Relaxed structures from a DFT study of CO adsorbed on Si-terminated NiSi2(111)

They can include metastable forms and reference structures, such as a clean host or a free molecule. Learned potentials proposed many of the starting structures, and made any amorphous part.

A slab (CNi36OSi72), relaxed in rev-vdW-DF2 with the first 54 atoms held:
110
Lattice="11.5344 0 0 -5.7672 9.9891 0 0 0 27.5" pbc="T T F"
Si 0 2.22 6
Si 3.845 2.22 6
Si 7.69 2.22 6
Si -1.922 5.55 6
Si 1.922 5.55 6
Si 5.767 5.55 6
Si -3.845 8.879 6
Si 0 8.879 6
Si 3.845 8.879 6
Ni 1.922 1.11 6.785
Ni 5.767 1.11 6.785
Ni 9.612 1.11 6.785
Ni 0 4.44 6.785
Ni 3.845 4.44 6.785
Ni 7.69 4.44 6.785
Ni -1.922 7.769 6.785
Ni 1.922 7.769 6.785
Ni 5.767 7.769 6.785
Si 0 0 7.57
Si 3.845 0 7.57
Si 7.69 0 7.57
Si -1.922 3.33 7.57
Si 1.922 3.33 7.57
Si 5.767 3.33 7.57
Si -3.845 6.659 7.57
Si 0 6.659 7.57
Si 3.845 6.659 7.57
Si 1.922 1.11 9.139
Si 5.767 1.11 9.139
Si 9.612 1.11 9.139
Si 0 4.44 9.139
Si 3.845 4.44 9.139
Si 7.69 4.44 9.139
Si -1.922 7.769 9.139
Si 1.922 7.769 9.139
Si 5.767 7.769 9.139
Ni 0 0 9.924
Ni 3.845 0 9.924
Ni 7.69 0 9.924
Ni -1.922 3.33 9.924
Ni 1.922 3.33 9.924
Ni 5.767 3.33 9.924
Ni -3.845 6.659 9.924
Ni 0 6.659 9.924
Ni 3.845 6.659 9.924
Si 0 2.22 10.709
Si 3.845 2.22 10.709
Si 7.69 2.22 10.709
Si -1.922 5.55 10.709
Si 1.922 5.55 10.709
Si 5.767 5.55 10.709
Si -3.845 8.879 10.709
Si 0 8.879 10.709
Si 3.845 8.879 10.709
Si -1.891 3.316 12.269
Si 1.963 3.311 12.275
Si 5.79 3.311 12.274
Si -3.825 6.631 12.279
Si 0.043 6.631 12.279
Si 3.877 6.638 12.275
Si -5.732 9.973 12.264
Si -1.891 9.964 12.274
Si 1.951 9.973 12.265
Ni 0.035 2.2 13.05
Ni 3.879 8.871 13.038
Ni 3.879 2.191 13.075
Ni 7.721 2.2 13.052
Ni -1.889 5.535 13.058
Ni 1.975 5.519 13.093
Ni 5.782 5.518 13.093
Ni -3.817 8.849 13.059
Ni 0.039 8.852 13.06
Si 1.953 1.079 13.844
Si 5.806 1.081 13.845
Si 9.648 1.101 13.837
Si 0.033 4.416 13.848
Si 7.727 4.417 13.847
Si 1.966 7.748 13.844
Si 5.795 7.746 13.845
Si 3.882 4.392 13.922
Si -1.887 7.749 13.854
Si 0.058 2.199 15.421
Si 7.738 2.196 15.421
Si -1.87 5.527 15.441
Si -3.797 8.833 15.439
Si 0.058 8.834 15.44
Si 3.897 8.935 15.392
Si 3.897 2.189 15.466
Si 2.002 5.517 15.477
Si 5.792 5.521 15.477
Ni 1.968 1.06 16.142
Ni 5.828 1.061 16.145
Ni 0.061 4.421 16.149
Ni 7.732 4.419 16.146
Ni 1.997 7.754 16.142
Ni 5.8 7.754 16.144
Ni 9.666 1.13 16.153
Ni -1.868 7.735 16.16
Ni 3.9 4.373 16.327
Si 1.919 3.244 16.925
Si 5.873 3.245 16.919
Si -1.871 3.329 16.866
Si -3.803 6.643 16.918
Si 0.065 6.645 16.918
Si 3.899 6.748 16.924
Si -1.87 9.95 16.875
Si -5.732 9.962 16.887
Si 1.991 9.961 16.889
C 3.891 5.279 18.14
O 3.887 4.939 19.271

A slab (CNi36OSi72), relaxed in rev-vdW-DF2 with the first 54 atoms held:
110
Lattice="11.5344 0 0 -5.7672 9.9891 0 0 0 27.5" pbc="T T F"
Si 0 2.22 6
Si 3.845 2.22 6
Si 7.69 2.22 6
Si -1.922 5.55 6
Si 1.922 5.55 6
Si 5.767 5.55 6
Si -3.845 8.879 6
Si 0 8.879 6
Si 3.845 8.879 6
Ni 1.922 1.11 6.785
Ni 5.767 1.11 6.785
Ni 9.612 1.11 6.785
Ni 0 4.44 6.785
Ni 3.845 4.44 6.785
Ni 7.69 4.44 6.785
Ni -1.922 7.769 6.785
Ni 1.922 7.769 6.785
Ni 5.767 7.769 6.785
Si 0 0 7.57
Si 3.845 0 7.57
Si 7.69 0 7.57
Si -1.922 3.33 7.57
Si 1.922 3.33 7.57
Si 5.767 3.33 7.57
Si -3.845 6.659 7.57
Si 0 6.659 7.57
Si 3.845 6.659 7.57
Si 1.922 1.11 9.139
Si 5.767 1.11 9.139
Si 9.612 1.11 9.139
Si 0 4.44 9.139
Si 3.845 4.44 9.139
Si 7.69 4.44 9.139
Si -1.922 7.769 9.139
Si 1.922 7.769 9.139
Si 5.767 7.769 9.139
Ni 0 0 9.924
Ni 3.845 0 9.924
Ni 7.69 0 9.924
Ni -1.922 3.33 9.924
Ni 1.922 3.33 9.924
Ni 5.767 3.33 9.924
Ni -3.845 6.659 9.924
Ni 0 6.659 9.924
Ni 3.845 6.659 9.924
Si 0 2.22 10.709
Si 3.845 2.22 10.709
Si 7.69 2.22 10.709
Si -1.922 5.55 10.709
Si 1.922 5.55 10.709
Si 5.767 5.55 10.709
Si -3.845 8.879 10.709
Si 0 8.879 10.709
Si 3.845 8.879 10.709
Si -1.889 3.31 12.271
Si 1.956 3.311 12.272
Si 5.802 3.31 12.27
Si -3.811 6.64 12.273
Si 0.035 6.639 12.272
Si 3.878 6.64 12.272
Si -5.733 9.969 12.273
Si -1.888 9.97 12.273
Si 1.956 9.97 12.271
Ni 0.035 2.199 13.062
Ni 3.883 2.199 13.061
Ni 7.726 2.199 13.066
Ni -1.886 5.527 13.061
Ni 1.959 5.528 13.066
Ni 5.805 5.528 13.062
Ni -3.808 8.858 13.068
Ni 0.038 8.859 13.061
Ni 3.881 8.859 13.062
Si 1.961 1.09 13.847
Si -1.881 7.746 13.846
Si 5.804 7.746 13.847
Si 5.806 1.087 13.854
Si 9.651 1.087 13.854
Si 0.038 4.417 13.853
Si 3.885 4.417 13.852
Si 7.729 4.418 13.854
Si 1.962 7.748 13.853
Si 0.053 2.189 15.442
Si 3.901 2.189 15.441
Si 7.744 2.189 15.446
Si -1.867 5.516 15.442
Si 1.977 5.518 15.448
Si 5.822 5.517 15.442
Si 0.057 8.849 15.442
Si 3.899 8.849 15.442
Si -3.79 8.848 15.453
Ni 1.977 1.083 16.145
Ni -1.863 7.735 16.144
Ni 5.818 7.736 16.146
Ni 5.822 1.079 16.16
Ni 9.666 1.079 16.159
Ni 0.055 4.407 16.158
Ni 3.9 4.408 16.157
Ni 7.744 4.408 16.16
Ni 1.978 7.739 16.158
Si -1.868 3.299 16.886
Si 1.977 3.298 16.885
Si 5.822 3.299 16.883
Si -3.789 6.633 16.892
Si 0.054 6.629 16.886
Si 3.9 6.628 16.885
Si -5.709 9.956 16.893
Si -1.872 9.955 16.892
Si 1.977 9.957 16.886
C -3.792 8.861 19.099
O -3.798 8.881 20.239

A slab (CNi36OSi72), relaxed in rev-vdW-DF2 with the first 54 atoms held:
110
Lattice="11.5344 0 0 -5.7672 9.9891 0 0 0 27.5" pbc="T T F"
Si 0 2.22 6
Si 3.845 2.22 6
Si 7.69 2.22 6
Si -1.922 5.55 6
Si 1.922 5.55 6
Si 5.767 5.55 6
Si -3.845 8.879 6
Si 0 8.879 6
Si 3.845 8.879 6
Ni 1.922 1.11 6.785
Ni 5.767 1.11 6.785
Ni 9.612 1.11 6.785
Ni 0 4.44 6.785
Ni 3.845 4.44 6.785
Ni 7.69 4.44 6.785
Ni -1.922 7.769 6.785
Ni 1.922 7.769 6.785
Ni 5.767 7.769 6.785
Si 0 0 7.57
Si 3.845 0 7.57
Si 7.69 0 7.57
Si -1.922 3.33 7.57
Si 1.922 3.33 7.57
Si 5.767 3.33 7.57
Si -3.845 6.659 7.57
Si 0 6.659 7.57
Si 3.845 6.659 7.57
Si 1.922 1.11 9.139
Si 5.767 1.11 9.139
Si 9.612 1.11 9.139
Si 0 4.44 9.139
Si 3.845 4.44 9.139
Si 7.69 4.44 9.139
Si -1.922 7.769 9.139
Si 1.922 7.769 9.139
Si 5.767 7.769 9.139
Ni 0 0 9.924
Ni 3.845 0 9.924
Ni 7.69 0 9.924
Ni -1.922 3.33 9.924
Ni 1.922 3.33 9.924
Ni 5.767 3.33 9.924
Ni -3.845 6.659 9.924
Ni 0 6.659 9.924
Ni 3.845 6.659 9.924
Si 0 2.22 10.709
Si 3.845 2.22 10.709
Si 7.69 2.22 10.709
Si -1.922 5.55 10.709
Si 1.922 5.55 10.709
Si 5.767 5.55 10.709
Si -3.845 8.879 10.709
Si 0 8.879 10.709
Si 3.845 8.879 10.709
Si -1.889 3.311 12.273
Si 1.954 3.311 12.273
Si 5.799 3.311 12.276
Si -3.812 6.641 12.273
Si 0.031 6.641 12.274
Si 3.877 6.641 12.273
Si -5.735 9.971 12.274
Si -1.89 9.97 12.273
Si 1.955 9.97 12.273
Ni 0.035 2.202 13.063
Ni 3.876 2.198 13.06
Ni 7.728 2.198 13.06
Ni -1.889 5.529 13.067
Ni 1.957 5.53 13.065
Ni 5.802 5.533 13.06
Ni -3.809 8.858 13.061
Ni 0.034 8.861 13.067
Ni 3.877 8.858 13.063
Si 5.805 1.092 13.848
Si 3.883 4.418 13.846
Si 7.724 4.416 13.848
Si 1.954 1.085 13.853
Si 9.655 1.085 13.852
Si 0.037 4.418 13.854
Si -1.887 7.749 13.854
Si 1.96 7.749 13.854
Si 5.804 7.754 13.853
Si 0.054 2.197 15.445
Si 3.864 2.17 15.443
Si 7.778 2.169 15.44
Si -1.877 5.515 15.447
Si 1.981 5.516 15.446
Si 5.82 5.558 15.443
Si -3.786 8.845 15.446
Si 3.892 8.844 15.445
Si 0.052 8.857 15.447
Ni 5.822 1.089 16.147
Ni 3.904 4.405 16.142
Ni 7.735 4.403 16.147
Ni 1.963 1.072 16.166
Ni 9.679 1.071 16.164
Ni 0.052 4.41 16.161
Ni -1.868 7.738 16.159
Ni 1.974 7.739 16.161
Ni 5.821 7.753 16.166
Si 5.82 3.3 16.84
Si -1.875 3.301 16.908
Si 1.981 3.303 16.91
Si -3.794 6.622 16.912
Si 0.052 6.63 16.866
Si 3.897 6.622 16.91
Si -5.715 9.959 16.876
Si -1.865 9.964 16.912
Si 1.971 9.963 16.908
C 5.782 3.321 18.685
O 5.764 3.332 19.839

A slab (CNi36OSi72), relaxed in rev-vdW-DF2 with the first 54 atoms held:
110
Lattice="11.5344 0 0 -5.7672 9.9891 0 0 0 27.5" pbc="T T F"
Si 0 2.22 6
Si 3.845 2.22 6
Si 7.69 2.22 6
Si -1.922 5.55 6
Si 1.922 5.55 6
Si 5.767 5.55 6
Si -3.845 8.879 6
Si 0 8.879 6
Si 3.845 8.879 6
Ni 1.922 1.11 6.785
Ni 5.767 1.11 6.785
Ni 9.612 1.11 6.785
Ni 0 4.44 6.785
Ni 3.845 4.44 6.785
Ni 7.69 4.44 6.785
Ni -1.922 7.769 6.785
Ni 1.922 7.769 6.785
Ni 5.767 7.769 6.785
Si 0 0 7.57
Si 3.845 0 7.57
Si 7.69 0 7.57
Si -1.922 3.33 7.57
Si 1.922 3.33 7.57
Si 5.767 3.33 7.57
Si -3.845 6.659 7.57
Si 0 6.659 7.57
Si 3.845 6.659 7.57
Si 1.922 1.11 9.139
Si 5.767 1.11 9.139
Si 9.612 1.11 9.139
Si 0 4.44 9.139
Si 3.845 4.44 9.139
Si 7.69 4.44 9.139
Si -1.922 7.769 9.139
Si 1.922 7.769 9.139
Si 5.767 7.769 9.139
Ni 0 0 9.924
Ni 3.845 0 9.924
Ni 7.69 0 9.924
Ni -1.922 3.33 9.924
Ni 1.922 3.33 9.924
Ni 5.767 3.33 9.924
Ni -3.845 6.659 9.924
Ni 0 6.659 9.924
Ni 3.845 6.659 9.924
Si 0 2.22 10.709
Si 3.845 2.22 10.709
Si 7.69 2.22 10.709
Si -1.922 5.55 10.709
Si 1.922 5.55 10.709
Si 5.767 5.55 10.709
Si -3.845 8.879 10.709
Si 0 8.879 10.709
Si 3.845 8.879 10.709
Si -1.888 3.31 12.273
Si 1.956 3.31 12.273
Si 5.801 3.311 12.271
Si -3.812 6.639 12.271
Si 0.033 6.641 12.272
Si 3.879 6.639 12.27
Si -5.734 9.969 12.273
Si -1.888 9.969 12.272
Si 1.955 9.969 12.272
Ni 0.037 2.198 13.068
Ni 3.882 2.2 13.061
Ni 7.725 2.2 13.061
Ni -1.887 5.528 13.062
Ni 1.96 5.528 13.062
Ni 5.803 5.528 13.066
Ni -3.809 8.857 13.061
Ni 0.036 8.858 13.066
Ni 3.882 8.857 13.061
Si 1.963 1.086 13.847
Si 9.648 1.086 13.846
Si 0.038 4.419 13.847
Si 5.806 1.089 13.853
Si 3.883 4.417 13.854
Si 7.729 4.417 13.854
Si -1.885 7.746 13.853
Si 1.962 7.746 13.852
Si 5.806 7.747 13.854
Si 3.901 2.189 15.442
Si 7.742 2.189 15.442
Si -1.87 5.518 15.443
Si 1.978 5.518 15.442
Si 5.821 5.518 15.446
Si -3.79 8.845 15.442
Si 0.054 8.847 15.448
Si 3.899 8.846 15.441
Si 0.054 2.187 15.453
Ni 1.981 1.075 16.144
Ni 9.662 1.075 16.144
Ni 0.054 4.412 16.146
Ni 5.822 1.079 16.158
Ni 3.899 4.408 16.16
Ni 7.743 4.408 16.159
Ni -1.868 7.736 16.158
Ni 1.977 7.737 16.157
Ni 5.821 7.737 16.16
Si -1.865 3.295 16.892
Si 1.972 3.295 16.892
Si 5.821 3.297 16.886
Si -3.791 6.628 16.886
Si 0.054 6.627 16.886
Si 3.899 6.628 16.883
Si -5.713 9.963 16.892
Si -1.869 9.958 16.886
Si 1.977 9.957 16.885
C 0.013 2.171 19.098
O -0.038 2.151 20.237

A slab (CNi36OSi72), relaxed in rev-vdW-DF2 with the first 54 atoms held:
110
Lattice="11.5344 0 0 -5.7672 9.9891 0 0 0 27.5" pbc="T T F"
Si 0 2.22 6
Si 3.845 2.22 6
Si 7.69 2.22 6
Si -1.922 5.55 6
Si 1.922 5.55 6
Si 5.767 5.55 6
Si -3.845 8.879 6
Si 0 8.879 6
Si 3.845 8.879 6
Ni 1.922 1.11 6.785
Ni 5.767 1.11 6.785
Ni 9.612 1.11 6.785
Ni 0 4.44 6.785
Ni 3.845 4.44 6.785
Ni 7.69 4.44 6.785
Ni -1.922 7.769 6.785
Ni 1.922 7.769 6.785
Ni 5.767 7.769 6.785
Si 0 0 7.57
Si 3.845 0 7.57
Si 7.69 0 7.57
Si -1.922 3.33 7.57
Si 1.922 3.33 7.57
Si 5.767 3.33 7.57
Si -3.845 6.659 7.57
Si 0 6.659 7.57
Si 3.845 6.659 7.57
Si 1.922 1.11 9.139
Si 5.767 1.11 9.139
Si 9.612 1.11 9.139
Si 0 4.44 9.139
Si 3.845 4.44 9.139
Si 7.69 4.44 9.139
Si -1.922 7.769 9.139
Si 1.922 7.769 9.139
Si 5.767 7.769 9.139
Ni 0 0 9.924
Ni 3.845 0 9.924
Ni 7.69 0 9.924
Ni -1.922 3.33 9.924
Ni 1.922 3.33 9.924
Ni 5.767 3.33 9.924
Ni -3.845 6.659 9.924
Ni 0 6.659 9.924
Ni 3.845 6.659 9.924
Si 0 2.22 10.709
Si 3.845 2.22 10.709
Si 7.69 2.22 10.709
Si -1.922 5.55 10.709
Si 1.922 5.55 10.709
Si 5.767 5.55 10.709
Si -3.845 8.879 10.709
Si 0 8.879 10.709
Si 3.845 8.879 10.709
Si -1.904 3.303 12.269
Si 1.969 3.303 12.276
Si 5.799 3.314 12.283
Si -3.841 6.657 12.269
Si 0.033 6.657 12.269
Si 3.893 6.664 12.277
Si 5.788 9.945 12.277
Si -1.893 9.969 12.283
Si 1.95 9.973 12.28
Ni 0.03 2.149 13.023
Ni -1.938 5.558 13.014
Ni 1.998 5.559 13.023
Ni 3.886 2.196 13.061
Ni 7.723 2.202 13.069
Ni 5.797 5.531 13.092
Ni -3.813 8.862 13.092
Ni 0.032 8.859 13.069
Ni 3.857 8.872 13.118
Si 0.03 4.422 13.586
Si 1.96 1.095 13.878
Si 5.808 1.086 13.877
Si 9.638 1.102 13.916
Si 3.876 4.414 13.878
Si 7.72 4.418 13.883
Si -1.888 7.753 13.883
Si 1.942 7.751 13.916
Si 5.789 7.757 13.892
Si 0.05 2.151 15.409
Si -1.891 5.531 15.369
Si 2.008 5.541 15.409
Si 3.92 2.176 15.456
Si 7.729 2.192 15.469
Si 5.828 5.516 15.486
Si -3.785 8.844 15.486
Si 0.044 8.859 15.469
Si 3.86 8.871 15.521
Ni 0.076 4.396 15.751
Ni 1.986 1.097 16.197
Ni 5.82 1.08 16.178
Ni 3.888 4.391 16.197
Ni 7.787 4.411 16.206
Ni -1.849 7.7 16.206
Ni 5.8 7.751 16.193
Ni 9.669 1.147 16.259
Ni 1.919 7.702 16.259
Si 5.832 3.305 16.923
Si 1.875 3.357 16.902
Si -3.794 6.63 16.94
Si 3.876 6.612 16.932
Si -1.869 9.945 16.923
Si -5.711 9.986 16.932
Si 1.963 9.966 16.945
Si -1.703 3.482 17.053
Si -0.022 6.393 17.053
C -0.16 4.532 17.712
O 0.948 3.892 18.291
